Relaxed surfaces of SrSc3Te6 (C2/m)

Miller indices refer to the conventional cell with roughly a = 6.9 Å, b = 12.0 Å, c = 8.5 Å, beta = 106.1°. A slab's termination, or an adsorbate's site, needn't be the most stable one. Unless it was free, the lattice is the bulk crystal's, which may come from another functional.

A (001) slab (12 Sc, 4 Sr and 24 Te atoms), relaxed in PBEsol:
40
Lattice="6.9367 0 0 -0.0022 12.0134 0 0 0 31.2031" pbc="T T F"
Sr 4.604 7.987 8.183
Te 2.325 0.052 9.905
Te 5.832 2.003 9.92
Te 2.328 3.956 9.883
Te 2.158 8.012 9.94
Te 5.812 10.145 9.922
Te 5.819 5.876 9.96
Sc 3.511 2.02 11.646
Sc 3.419 5.932 11.643
Sc 3.448 10.074 11.637
Sc 0.05 0.065 11.686
Sc 0.087 3.915 11.691
Sc 6.827 8.033 11.692
Te 4.628 0.036 13.384
Te 4.708 4.02 13.383
Te 1.097 6.064 13.361
Te 4.5 7.971 13.353
Te 1.18 9.996 13.363
Te 1.219 1.947 13.459
Sr 2.359 4.088 15.607
Sr 5.756 9.971 15.596
Te 6.898 0.098 17.744
Te 3.489 2.009 17.819
Te 6.935 4.062 17.84
Te 0.082 7.995 17.842
Te 3.407 10.038 17.82
Te 3.615 6.087 17.851
Sc 1.131 1.979 19.517
Sc 1.288 6.025 19.512
Sc 1.092 10.144 19.512
Sc 4.607 0.025 19.557
Sc 4.667 3.984 19.566
Sc 4.696 8.127 19.56
Te 2.296 8.182 21.243
Te 2.285 0.042 21.283
Te 5.792 1.993 21.298
Te 2.303 3.913 21.281
Te 5.957 6.047 21.263
Te 5.786 10.102 21.32
Sr 3.511 6.071 23.02

A (001) slab (6 Sc, 2 Sr and 12 Te atoms), relaxed in PBEsol with the first 7 atoms held:
20
Lattice="6.9356 0 0 -3.4678 6.0076 0 0 0 29.001" pbc="T T F"
Sc 0 0 11.651
Sc 3.468 1.963 11.651
Sc 0 4.044 11.651
Te 4.679 0 13.399
Te 1.13 2.05 13.369
Te 4.598 3.957 13.369
Sr 2.287 0 15.602
Sr 4.644 0 8.162
Te 2.201 0 9.86
Te -1.101 2.099 9.892
Te 2.367 3.909 9.892
Te 6.839 0 17.742
Te 3.481 2.066 17.744
Te 0.013 3.942 17.744
Sc 4.572 0 19.509
Sc 1.147 1.976 19.508
Sc -2.321 4.031 19.508
Te 5.756 2.004 21.233
Te 2.288 4.004 21.233
Te 2.289 0 21.266

A (10-1) slab (12 Sc, 4 Sr and 24 Te atoms), relaxed in PBEsol:
40
Lattice="9.1302 0 0 0 12.0153 0 0 0 24.7482" pbc="T T F"
Te 5.25 0 7.438
Te 5.244 3.97 7.459
Te 5.244 8.045 7.459
Te 0.126 0 7.954
Te 0.106 4.026 7.994
Sr 2.797 6.008 8.022
Te 0.106 7.99 7.994
Sc 7.171 1.983 8.087
Sc 7.111 6.008 8.105
Sc 7.171 10.032 8.087
Sr 4.441 0 10.569
Sc 9.083 0 10.796
Te 6.982 2.035 10.913
Te 1.985 2.074 10.939
Sc 9.039 4.046 10.911
Te 6.895 6.008 10.907
Sc 9.039 7.969 10.911
Te 1.985 9.941 10.939
Te 6.982 9.98 10.913
Te 2.038 6.008 11.103
Te 8.83 0 13.645
Te 3.972 0 13.842
Sc 1.829 1.961 13.837
Te 8.882 3.934 13.81
Te 3.886 3.972 13.835
Te 3.886 8.043 13.835
Te 8.882 8.082 13.81
Sc 1.829 10.054 13.837
Sc 1.784 6.008 13.952
Sr 6.427 6.008 14.179
Sc 3.757 0 16.643
Sr 8.071 0 16.726
Sc 3.697 4.024 16.661
Sc 3.697 7.991 16.661
Te 1.632 1.982 16.754
Te 1.612 6.008 16.795
Te 1.632 10.033 16.754
Te 5.623 2.038 17.289
Te 5.618 6.008 17.31
Te 5.623 9.978 17.289

A (131) slab (12 Sc, 4 Sr and 24 Te atoms), relaxed in PBEsol:
40
Lattice="9.9875 0 0 -4.7664 11.0274 0 0 0 24.7116" pbc="T T F"
Te 5.964 0.404 7.449
Te 4.409 4.049 7.436
Te 2.795 7.774 7.462
Te -2.477 9.825 7.912
Te 0.716 2.515 7.997
Te -0.856 6.15 7.975
Sr 5.868 6.895 7.979
Sc 3.403 1.491 8.077
Sc 1.869 5.145 8.083
Sc 0.263 8.839 8.088
Sr 6.704 0.752 10.576
Sc -2.287 9.894 10.806
Te 3.56 1.569 10.904
Sc 0.853 2.575 10.86
Te 8.141 3.635 10.945
Te 2.037 5.246 10.882
Sc -0.695 6.242 10.895
Te 0.439 8.882 10.914
Te 5.027 10.883 10.916
Te 6.558 7.237 11.054
Te -2.106 10.002 13.658
Te 7.182 0.965 13.83
Te 1.078 2.576 13.767
Te 5.659 4.642 13.808
Te -0.575 6.355 13.795
Te 4.014 8.357 13.798
Sc 5.148 10.996 13.817
Sc 8.366 3.636 13.852
Sc 6.739 7.345 13.905
Sr 2.515 5.459 14.136
Sc 7.35 1.066 16.629
Sc 5.816 4.72 16.635
Sc 4.19 8.4 16.623
Te 0.088 0.061 16.737
Te -1.485 3.696 16.714
Sr -1.415 10.344 16.732
Te -3.058 7.413 16.799
Te 1.658 9.465 17.25
Te 4.811 2.162 17.275
Te 3.255 5.807 17.262

A (021) slab (18 Sc, 6 Sr and 36 Te atoms), relaxed in PBEsol:
60
Lattice="9.9875 0 0 -1.537 13.7857 0 0 0 29.747" pbc="T T F"
Te -0.139 11.454 7.56
Te 7.715 0.842 8.278
Te 1.295 2.733 8.326
Te 8.159 7.651 8.437
Sc 0.396 0.134 8.46
Sc 8.679 3.288 9.375
Sc 8.056 10.445 9.543
Te 5.991 4.249 9.693
Te 5.309 11.074 9.737
Sr 2.069 11.849 10.039
Sr 2.855 4.873 10.106
Te -0.392 6.035 10.179
Sc 6.891 6.709 10.955
Te -1.004 12.809 11.025
Sc 6.173 13.598 10.987
Te 4.974 0.656 11.357
Te 4.187 7.559 11.356
Te 8.825 2.374 11.964
Te 8.06 9.191 12.015
Sc 6.027 3.1 12.422
Sc 5.291 9.968 12.473
Te 2.541 10.766 13.034
Te 3.316 3.888 13.078
Te 7.147 5.481 13.525
Te 6.316 12.37 13.612
Sc 4.443 6.38 14.043
Sc 3.623 13.275 14.012
Te 1.748 7.175 14.6
Te 2.503 0.286 14.658
Sr 9.369 1.119 14.874
Sr 8.6 8.012 14.874
Te 6.247 1.952 15.089
Te 5.465 8.848 15.147
Sc 3.59 2.748 15.735
Sc 2.77 9.644 15.704
Te 0.897 3.654 16.135
Te 0.065 10.543 16.222
Te 4.672 5.257 16.713
Te 3.897 12.136 16.669
Sc 1.922 6.055 17.274
Sc 1.186 12.924 17.325
Te 9.14 6.832 17.732
Te 8.376 13.649 17.783
Te 3.776 1.582 18.39
Te 3.026 8.465 18.391
Te 8.216 3.215 18.722
Sc 1.04 2.425 18.76
Sc 0.322 9.314 18.792
Te 7.605 9.988 19.568
Sr 4.358 11.15 19.641
Sr 5.144 4.175 19.708
Te 1.904 4.95 20.01
Te 1.222 11.774 20.054
Sc 9.144 5.579 20.204
Sc 8.521 12.736 20.372
Sc 8.354 2.104 21.287
Te 9.042 8.372 21.31
Te 5.918 13.291 21.421
Te 1.035 1.396 21.469
Te 7.351 4.57 22.187
